Relaxed structures: ZnO/Mg0.25Cd0.1875Zn0.5625O on ZnO(10−10)

Each layer is strained to the substrate's lattice, and an alloy is one quasirandom cell.

Bulk Mg0.25Cd0.1875Zn0.5625O, strained in its (10-10) plane (3 Cd, 4 Mg, 16 O and 9 Zn atoms), relaxed in r2SCAN+rVV10:
32
Lattice="10.428 0 0 0 6.456 0 0 -3.228 5.857" pbc="T T T"
O 5.959 1.622 0.925
Zn 9.036 1.616 0.939
O 0.557 1.739 0.885
Zn 3.961 1.673 0.947
O 0.624 4.717 0.906
Zn 3.885 4.798 0.967
Zn 9.101 4.808 0.977
O 5.854 4.835 1.102
O 3.432 0.027 1.831
Mg 6.521 0.007 1.945
Mg 1.274 3.211 1.922
Cd 1.259 0.018 1.959
O 8.516 -0.018 1.96
O 3.248 3.214 1.982
Zn 6.477 3.218 2.004
O 8.468 3.214 1.997
O 6.068 -0.087 3.813
O 0.726 3.227 3.824
O 5.755 3.373 3.823
Cd 3.889 0.005 3.925
Zn 9.09 -0.046 3.884
Zn 9.172 3.235 3.862
Mg 3.797 3.25 3.893
O 0.641 -0.023 4.02
Zn 1.232 -1.654 4.929
O 8.49 -1.664 4.883
Mg 6.526 -1.62 4.879
Zn 1.211 1.629 4.915
O 8.712 1.615 4.893
Cd 6.534 1.686 4.922
O 3.2 -1.721 5.007
O 3.205 1.744 4.992

A superlattice of the two layers (6 Cd, 8 Mg, 64 O and 50 Zn atoms), relaxed in r2SCAN:
128
Lattice="10.428 0 0 0 6.456 0 0 0 22.8978" pbc="T T T"
O 5.899 1.603 0.842
O 0.627 1.585 0.931
Zn 3.906 1.586 0.932
Zn 9.085 1.59 0.868
Zn 9.142 4.828 0.922
O 0.686 4.845 0.955
Zn 3.825 4.864 0.973
O 5.793 4.839 1.099
O 8.471 3.209 1.828
O 8.465 6.44 1.843
Zn 1.289 0.006 1.891
O 3.256 0.023 1.929
Zn 6.486 0.029 1.907
Zn 1.283 3.198 1.854
O 3.259 3.2 1.863
Zn 6.489 3.188 1.883
O 0.653 3.207 3.722
Zn 3.89 3.208 3.732
O 5.869 3.199 3.75
Zn 9.105 3.206 3.708
O 0.642 6.439 3.744
Zn 9.099 6.436 3.721
O 5.874 0.002 3.769
Zn 3.899 6.447 3.776
Zn 1.281 1.595 4.671
O 3.256 1.608 4.688
Zn 6.51 1.606 4.704
O 8.483 1.598 4.665
Zn 1.284 4.82 4.661
O 3.262 4.82 4.675
Zn 6.5 4.821 4.674
O 8.476 4.818 4.659
O 0.652 1.59 6.531
Zn 3.895 1.595 6.546
Zn 9.107 1.594 6.538
O 0.652 4.838 6.523
Zn 3.897 4.838 6.539
O 5.874 4.836 6.543
Zn 9.105 4.828 6.534
O 5.871 1.601 6.559
Zn 1.288 3.215 7.433
O 3.263 3.22 7.456
Zn 6.505 3.22 7.478
O 8.477 3.213 7.474
Zn 1.286 6.439 7.479
O 3.264 6.443 7.491
Zn 6.502 6.444 7.493
O 8.48 6.44 7.489
O 0.662 0.002 9.346
O 0.65 3.226 9.28
Zn 3.893 3.232 9.31
O 5.868 3.229 9.338
Zn 9.111 3.222 9.345
Zn 3.886 0.006 9.365
O 5.866 0.014 9.359
Zn 9.113 0.004 9.361
Zn 1.279 4.817 10.247
Zn 1.282 1.64 10.253
O 3.267 1.64 10.28
Zn 6.497 1.634 10.295
O 8.472 1.617 10.305
O 3.262 4.826 10.27
Zn 6.505 4.84 10.263
O 8.478 4.838 10.289
Zn 3.953 1.7 12.127
O 0.591 1.767 12.075
O 0.589 4.701 12.069
Zn 3.956 4.771 12.112
O 5.93 4.848 12.137
O 5.934 1.64 12.19
Zn 9.064 1.647 12.189
Zn 9.063 4.818 12.171
O 3.425 0.005 12.929
Cd 1.247 0.004 13.109
Mg 1.279 3.237 13.12
Mg 6.542 6.454 13.082
O 8.531 0 13.163
O 3.251 3.24 13.169
O 8.474 3.237 13.221
Zn 6.489 3.263 13.163
O 6.056 6.355 14.945
Cd 3.874 0.009 15.038
O 0.734 3.244 15.017
O 5.76 3.399 14.983
Mg 3.81 3.264 15.071
Zn 9.179 3.258 15.071
Zn 9.109 6.428 15.072
O 0.665 6.448 15.191
Cd 6.521 1.68 16.048
Mg 6.529 4.85 16.04
Zn 1.231 1.644 16.093
O 8.704 1.629 16.072
O 3.229 1.744 16.147
Zn 1.245 4.819 16.117
O 8.49 4.82 16.071
O 3.213 4.752 16.17
O 0.638 1.509 17.944
O 5.961 4.853 17.939
O 0.575 4.967 17.934
Zn 3.896 1.59 17.99
Zn 9.109 1.597 18
Zn 3.962 4.907 17.972
Zn 9.051 4.861 17.972
O 5.87 1.626 18.105
O 3.438 3.265 18.877
Mg 1.287 6.453 18.947
O 8.472 0.004 19.004
Mg 6.528 3.249 18.962
O 8.523 3.226 18.984
Cd 1.264 3.253 19.038
O 3.256 6.455 18.997
Zn 6.482 6.453 19
O 5.775 0.129 20.827
O 6.087 3.148 20.834
O 0.729 6.452 20.84
Mg 3.821 0.014 20.893
Zn 9.177 0.019 20.856
Zn 9.095 3.199 20.901
Cd 3.909 3.228 20.981
O 0.649 3.207 21.115
Mg 6.54 1.594 21.868
O 8.503 1.572 21.876
O 8.721 4.862 21.892
Zn 1.244 1.548 21.969
O 3.206 1.477 22.009
Zn 1.23 4.881 21.964
Cd 6.541 4.917 21.972
O 3.218 4.99 22.01
